Relaxed surfaces of La2SiO5 (C2/c)

Miller indices refer to the conventional cell with roughly a = 15.2 Å, b = 7.1 Å, c = 11.0 Å, beta = 122.2°. A slab's termination, or an adsorbate's site, needn't be the most stable one. Unless it was free, the lattice is the bulk crystal's, which may come from another functional.

A (10-1) slab (16 La, 40 O and 8 Si atoms), relaxed in r2SCAN:
64
Lattice="7.0538 0 0 0 13.0621 0 0 0 25.4598" pbc="T T F"
O 6.723 5.071 7.668
O 3.857 11.602 7.668
O 5.209 2.763 8.071
O 5.371 9.294 8.071
La 4.958 0.39 8.486
La 5.623 6.921 8.486
Si 6.34 3.819 8.627
Si 4.24 10.35 8.627
O 3.434 6.326 8.655
O 0.093 12.857 8.655
O 0.646 3.119 9.234
La 3.054 4.101 9.176
O 2.881 9.65 9.234
La 0.473 10.632 9.176
O 5.468 4.575 9.834
O 5.113 11.106 9.834
O 3.176 1.725 10.186
O 0.351 8.256 10.186
La 0.82 1.04 10.521
La 2.707 7.571 10.521
O 5.504 0.834 10.879
O 5.077 7.365 10.879
O 2.889 5.175 11.204
O 0.638 11.706 11.204
Si 4.098 1.4 11.516
Si 6.482 7.931 11.516
La 5.241 4.987 12.124
La 5.339 11.518 12.124
O 3.486 0.108 12.318
O 0.041 6.639 12.318
O 4.29 2.68 12.47
O 6.291 9.211 12.47
O 0.763 1.06 12.99
O 2.764 7.591 12.99
O 7.013 3.632 13.142
O 3.568 10.163 13.142
La 1.813 5.284 13.336
La 1.714 11.815 13.336
Si 0.572 2.34 13.943
Si 2.955 8.872 13.943
O 4.165 5.096 14.256
O 6.416 11.627 14.256
O 1.977 2.906 14.581
O 1.55 9.437 14.581
La 4.347 2.7 14.938
La 6.234 9.231 14.938
O 6.703 2.015 15.274
O 3.878 8.546 15.274
O 1.586 5.696 15.625
O 1.941 12.227 15.625
O 4.172 0.621 16.226
O 6.408 7.152 16.226
La 4 6.17 16.284
La 6.581 12.701 16.284
O 3.62 3.945 16.804
Si 0.714 6.453 16.833
O 6.96 10.477 16.804
Si 2.813 12.984 16.833
La 1.431 3.35 16.973
La 2.096 9.881 16.973
O 1.683 0.977 17.389
O 1.844 7.508 17.389
O 0.33 5.2 17.792
O 3.196 11.731 17.792

A (10-1) slab (16 La, 40 O and 8 Si atoms), relaxed in r2SCAN with the first 24 atoms held:
64
Lattice="7.0538 0 0 0 13.0621 0 0 0 26.284" pbc="T T F"
La 5.294 0.275 11.256
La 5.287 6.806 11.256
O 2.9 6.407 11.771
O 0.627 12.938 11.771
Si 6.457 3.824 11.897
Si 4.124 10.355 11.897
La 2.659 4.105 12.45
La 0.868 10.636 12.45
O 5.082 4.445 12.548
O 5.498 10.976 12.548
O 0.393 3.342 13.108
O 3.134 9.873 13.108
O 3.134 1.793 13.176
O 0.393 8.325 13.176
O 5.498 0.69 13.736
O 5.082 7.221 13.736
La 0.868 1.03 13.834
La 2.659 7.561 13.834
Si 4.124 1.312 14.387
Si 6.457 7.843 14.387
O 2.9 5.26 14.513
O 0.627 11.791 14.513
La 5.287 4.86 15.028
La 5.294 11.391 15.028
O 4.214 2.94 8.076
O 6.367 9.471 8.076
O 1.631 2.029 8.393
O 1.896 8.56 8.393
La 6.367 2.502 8.623
La 4.213 9.033 8.623
Si 3.003 2.614 9.094
Si 0.524 9.145 9.094
O 6.434 0.385 9.216
O 4.147 6.916 9.216
La 1.927 6.312 9.685
La 1.6 12.843 9.685
O 2.613 3.942 9.987
O 0.914 10.473 9.987
O 3.429 1.345 10.071
O 0.098 7.876 10.071
O 6.099 2.569 10.941
O 4.482 9.101 10.941
O 0.079 5.032 11.025
O 3.448 11.563 11.025
O 3.448 0.103 15.259
O 4.482 2.566 15.343
O 0.079 6.635 15.259
O 6.099 9.097 15.343
O 0.098 3.79 16.213
O 3.429 10.322 16.213
O 0.914 1.193 16.297
O 2.613 7.724 16.297
La 1.927 5.354 16.599
La 1.6 11.886 16.599
O 4.147 4.751 17.068
O 6.434 11.282 17.068
Si 0.524 2.522 17.19
Si 3.003 9.053 17.19
La 4.213 2.634 17.661
La 6.367 9.165 17.661
O 1.896 3.107 17.891
O 1.631 9.638 17.891
O 6.367 2.196 18.208
O 4.214 8.727 18.208

A (20-1) slab (16 La, 40 O and 8 Si atoms), relaxed in r2SCAN:
64
Lattice="7.0538 0 0 3.5269 9.5663 0 0 0 30.2914" pbc="T T F"
O 6.867 1.241 8.278
O 3.888 6.38 8.779
O 8.657 8.161 9.019
La 8.789 5.73 9.123
O 7.305 3.741 9.306
La 3.869 8.742 9.352
Si 6.549 2.274 9.46
O 6.234 9.369 9.542
O 4.999 2.584 9.932
Si 7.434 8.405 10.078
La 2.553 2.171 10.217
La 5.169 5.245 10.328
O 6.967 6.835 10.294
O 2.857 4.521 10.725
O 7.26 1.489 10.761
O 4.263 7.398 11.426
O 8.042 9.037 11.452
O 2.976 2.123 12.392
La 5.421 1.5 12.495
O 5.273 4.217 12.616
Si 4.176 7.818 12.981
O 7.701 5.351 13.084
La 2.865 4.426 13.195
O 3.418 9.254 13.214
Si 6.573 4.313 13.627
La 8.05 7.754 13.596
O 7.162 2.79 13.687
O 3.312 6.705 13.822
O 5.613 7.983 13.759
La 1.807 1.032 14.226
O 4.214 0.441 14.379
O 6.07 4.788 15.096
O 2.543 3.137 15.196
O 7.741 7.484 15.912
La 5.334 6.894 16.065
O 6.839 1.221 16.47
O 5.613 9.509 16.532
O 3.635 5.135 16.605
La 4.523 0.172 16.695
Si 3.046 3.613 16.664
La 6.392 3.5 17.096
O 3.418 8.237 17.077
O 4.174 2.575 17.208
Si 0.649 0.108 17.31
O 1.747 3.708 17.676
La 8.948 6.425 17.797
O 6.503 5.803 17.899
O 8.042 8.455 18.839
O 0.737 0.528 18.865
O 3.733 6.437 19.531
O 6.384 3.404 19.566
O 3.441 1.09 19.997
La 1.642 2.68 19.963
La 6.08 5.754 20.074
Si 7.434 9.087 20.214
O 8.526 5.341 20.359
O 6.234 8.123 20.749
Si 3.022 5.651 20.832
La 3.869 8.75 20.94
O 3.778 4.185 20.985
La 5.262 2.196 21.169
O 8.657 9.331 21.272
O 7.415 1.545 21.512
O 3.34 6.684 22.013

A (11-1) slab (16 La, 40 O and 8 Si atoms), relaxed in r2SCAN with the first 22 atoms held:
64
Lattice="8.2156 0 0 0.0505 10.1956 0 0 0 27.0327" pbc="T T F"
La 7.873 1.866 11.611
La 3.794 6.967 11.605
O 5.743 8.334 11.813
Si 4.739 3.902 12.23
La 4.593 0.207 12.388
O 3.825 2.553 12.39
O 0.666 6.407 12.353
O 6.296 3.559 12.504
La 7.706 8.427 13.149
O 4.143 5.06 13.231
O 6.763 0.465 13.322
O 0.634 2.455 13.711
O 3.304 8.056 13.802
La 7.957 4.689 13.883
O 1.152 9.557 14.529
O 3.572 0.367 14.642
La 2.805 2.714 14.645
O 6.781 6.709 14.679
Si 2.709 9.214 14.803
O 1.705 4.782 15.219
La 7.739 1.054 15.422
La 3.654 6.149 15.428
O 3.513 4.963 7.982
O 6.18 0.225 8.1
La 2.879 7.128 8.193
O 4.537 2.392 8.747
La 5.753 4.735 8.839
O 1.314 8.89 8.825
Si 5.895 1.525 9.01
O 7.029 2.716 9.124
O 4.871 7.174 9.164
La 2.597 3.34 9.551
La 6.735 8.682 9.561
O 7.573 6.155 9.915
O 1.697 1.181 10.093
O 2.033 6.104 10.094
Si 1.64 9.739 10.182
O 5.889 0.832 10.528
O 4.475 4.559 10.751
Si 0.619 5.713 10.852
O 2.979 9.126 10.9
O 0.736 4.098 11.088
O 0.289 9.52 11.13
O 7.158 3.595 15.902
O 6.712 9.018 15.945
O 4.468 3.99 16.133
Si 6.829 7.403 16.18
O 2.972 8.557 16.282
O 1.508 2.088 16.505
O 5.7 1.739 16.939
Si 5.808 3.377 16.851
O 5.415 7.012 16.939
O 8.09 6.961 17.117
La 0.713 4.434 17.472
La 4.851 9.776 17.482
O 0.368 0.204 17.909
O 2.577 5.942 17.868
Si 1.502 1.395 18.022
O 6.134 4.226 18.208
La 1.694 8.381 18.193
O 2.86 0.528 18.285
La 4.568 5.988 18.84
O 1.217 2.695 18.933
O 3.934 8.153 19.05

A (001) slab (16 La, 40 O and 8 Si atoms), relaxed in r2SCAN:
64
Lattice="7.0538 0 0 -3.5269 7.42 0 0 0 33.7967" pbc="T T F"
La -1.393 5.5 8.196
O 0.351 7.237 8.281
O 3.443 5.599 8.369
O 3.267 2.355 9.039
O 0.121 3.867 8.996
La 6.209 0.234 9.115
O 1.564 0.202 9.332
Si 3.097 0.805 9.347
La 2.696 4.213 10.283
Si -0.54 3.616 10.471
O -1.842 4.645 10.451
O -0.958 2.081 10.713
O 3.645 0.391 10.838
O 2.888 6.57 11.087
O 0.532 4.133 11.579
La -1.806 6.688 11.909
La 5.283 0.764 12.591
O 3.195 3.257 12.639
O 0.617 0.878 13.199
O -0.128 6.916 13.738
La 0.954 3.175 13.758
O 4.421 5.339 13.785
O 5.527 2.885 13.936
Si 4.128 3.749 13.892
O 5.494 0.074 15.148
Si 0.592 6.595 15.176
O 3.363 3.344 15.299
La -2.654 7.204 15.34
O 0.902 5.024 15.393
O 0.619 2.056 15.911
O -0.381 7.172 16.361
La 5.295 2.169 16.535
La 1.759 3.631 17.262
O 3.908 6.048 17.436
O -0.619 3.743 17.886
O 6.151 0.775 18.403
O 3.691 2.456 18.498
La -0.873 6.015 18.457
O 1.559 5.725 18.648
Si 2.935 6.624 18.621
Si 2.925 2.051 19.905
O 1.527 2.914 19.861
O 2.633 0.461 20.012
La -0.954 2.624 20.039
O 3.654 6.303 20.059
O -0.617 4.921 20.598
O 3.859 2.542 21.157
La 1.771 5.036 21.206
La -1.721 6.532 21.888
O -0.532 1.667 22.218
O 0.639 6.65 22.709
O 3.409 5.408 22.959
O 0.958 3.718 23.084
O 1.842 1.154 23.346
Si 0.54 2.183 23.325
La 4.358 1.587 23.514
Si 3.957 4.994 24.45
O -1.564 5.597 24.465
La 0.844 5.565 24.681
O -0.121 1.933 24.801
O 3.787 3.444 24.757
O 3.611 0.201 25.427
O 3.176 5.982 25.516
La 1.393 0.3 25.601

A (20-1) slab (24 La, 60 O and 12 Si atoms), relaxed in r2SCAN with the first 36 atoms held:
96
Lattice="7.0538 0 0 3.5269 9.5663 0 0 0 37.6042" pbc="T T F"
O 4.154 0.423 14.331
O 2.608 3.147 15.133
O 6.135 4.778 15.159
O 7.681 7.503 15.961
La 5.294 6.884 16.163
O 5.498 9.563 16.415
O 6.661 1.225 16.568
Si 2.93 3.623 16.645
La 4.395 0.224 16.687
O 3.624 5.11 16.724
O 3.43 8.228 17.224
Si 0.597 0.148 17.302
La 6.185 3.547 17.261
O 3.92 2.546 17.38
O 1.555 3.774 17.533
La 8.813 6.453 17.784
O 6.427 5.834 17.987
O 0.919 0.623 18.815
O 7.972 8.559 18.789
O 6.427 3.348 19.617
La 1.76 2.729 19.82
O 8.609 5.409 20.072
O 3.92 6.637 20.225
La 6.185 5.636 20.343
Si 7.651 9.035 20.302
O 3.43 0.955 20.38
O 3.624 4.073 20.88
La 4.395 8.958 20.917
Si 2.93 5.559 20.959
O 6.661 7.958 21.036
O 9.025 9.186 21.189
La 5.294 2.298 21.441
O 0.627 1.68 21.644
O 6.135 4.404 22.446
O 2.608 6.035 22.471
O 4.154 8.76 23.273
O 6.884 1.212 8.299
O 3.892 6.377 8.799
O 8.645 8.142 9.001
La 8.786 5.716 9.084
O 7.304 3.721 9.298
La 3.849 8.718 9.412
Si 6.551 2.256 9.468
O 6.22 9.338 9.553
O 5 2.568 9.933
Si 7.429 8.376 10.071
La 2.547 2.155 10.159
O 6.963 6.806 10.279
La 5.168 5.227 10.352
O 2.845 4.496 10.678
O 7.257 1.481 10.778
O 8.05 8.996 11.444
O 4.225 7.327 11.474
O 2.963 2.106 12.33
La 5.392 1.491 12.492
O 5.227 4.212 12.674
Si 4.127 7.774 13.025
La 2.807 4.422 13.129
O 7.647 5.349 13.063
O 10.436 9.225 13.215
La 7.988 7.734 13.605
O 7.155 2.785 13.66
Si 6.548 4.305 13.666
O 5.566 7.942 13.789
O 3.239 6.684 13.871
La 1.779 1.026 14.141
La 8.832 8.157 23.463
O 3.239 2.499 23.733
O 5.566 1.241 23.815
Si 6.548 4.877 23.938
O 7.155 6.397 23.944
La 0.934 1.448 23.999
O 6.909 9.523 24.389
O 7.647 3.833 24.541
La 2.807 4.76 24.475
Si 4.127 1.409 24.579
O 5.227 4.971 24.931
La 5.392 7.691 25.113
O 2.963 7.076 25.275
O 4.225 1.855 26.13
O 0.996 0.186 26.16
O 7.257 7.701 26.826
O 2.845 4.686 26.926
O 6.963 2.376 27.326
La 5.168 3.956 27.252
La 9.601 7.028 27.446
Si 0.375 0.806 27.533
O 5 6.615 27.672
Si 6.551 6.926 28.137
O 9.747 9.411 28.051
La 3.849 0.465 28.193
O 7.304 5.461 28.306
La 1.733 3.467 28.52
O 1.591 1.041 28.604
O 3.892 2.806 28.805
O 6.884 7.97 29.305
